Relaxed structures: TiNb4Ge3

Films of TiNb4Ge3 were cut with (100) or (101) faces. Each has the bulk's composition, and bare surfaces. Indices refer to the conventional cell of the ordered crystal (I4/mcm). The in-plane lattice was held at the bulk's, and all atoms relaxed.

The (100) surface of TiNb4Ge3 (I4/mcm), 10.1 Å film, relaxed in r2SCAN:
32
Lattice="10.1911 0 0 0 5.0538 0 0 0 22.5343" pbc="T T F"
Nb 5.829 0 6.655
Nb 4.362 2.527 6.655
Ge 8.391 0 7.128
Ge 1.8 2.527 7.128
Nb 2.918 0 7.845
Nb 7.273 2.527 7.845
Ti 0 1.263 8.578
Ti 0 3.79 8.578
Ge 5.096 1.263 8.818
Ge 5.096 3.79 8.818
Nb 7.296 0 9.634
Nb 2.895 2.527 9.634
Ge 1.633 0 10.235
Ge 8.559 2.527 10.235
Nb 4.295 0 11.043
Nb 5.896 2.527 11.043
Nb 9.391 0 11.491
Nb 0.8 2.527 11.491
Ge 6.728 0 12.299
Ge 3.463 2.527 12.299
Nb 2.2 0 12.9
Nb 7.991 2.527 12.9
Ge 0 1.263 13.716
Ge 0 3.79 13.716
Ti 5.096 1.263 13.956
Ti 5.096 3.79 13.956
Nb 8.014 0 14.689
Nb 2.177 2.527 14.689
Ge 3.295 0 15.407
Ge 6.896 2.527 15.407
Nb 0.733 0 15.879
Nb 9.458 2.527 15.879

The (100) surface of TiNb4Ge3 (I4/mcm), 10.1 Å film, relaxed in PBEsol:
32
Lattice="10.1191 0 0 0 5.0155 0 0 0 22.5343" pbc="T T F"
Nb 5.772 0 6.684
Nb 4.347 2.508 6.684
Ge 8.326 0 7.149
Ge 1.793 2.508 7.149
Nb 2.887 0 7.863
Nb 7.232 2.508 7.863
Ti 0 1.254 8.607
Ti 0 3.762 8.607
Ge 5.06 1.254 8.841
Ge 5.06 3.762 8.841
Nb 7.249 0 9.64
Nb 2.87 2.508 9.64
Ge 1.629 0 10.251
Ge 8.49 2.508 10.251
Nb 4.265 0 11.052
Nb 5.854 2.508 11.052
Nb 9.324 0 11.483
Nb 0.795 2.508 11.483
Ge 6.689 0 12.283
Ge 3.431 2.508 12.283
Nb 2.19 0 12.894
Nb 7.93 2.508 12.894
Ge 0 1.254 13.693
Ge 0 3.762 13.693
Ti 5.06 1.254 13.928
Ti 5.06 3.762 13.928
Nb 7.947 0 14.671
Nb 2.173 2.508 14.671
Ge 3.267 0 15.386
Ge 6.852 2.508 15.386
Nb 0.713 0 15.85
Nb 9.407 2.508 15.85
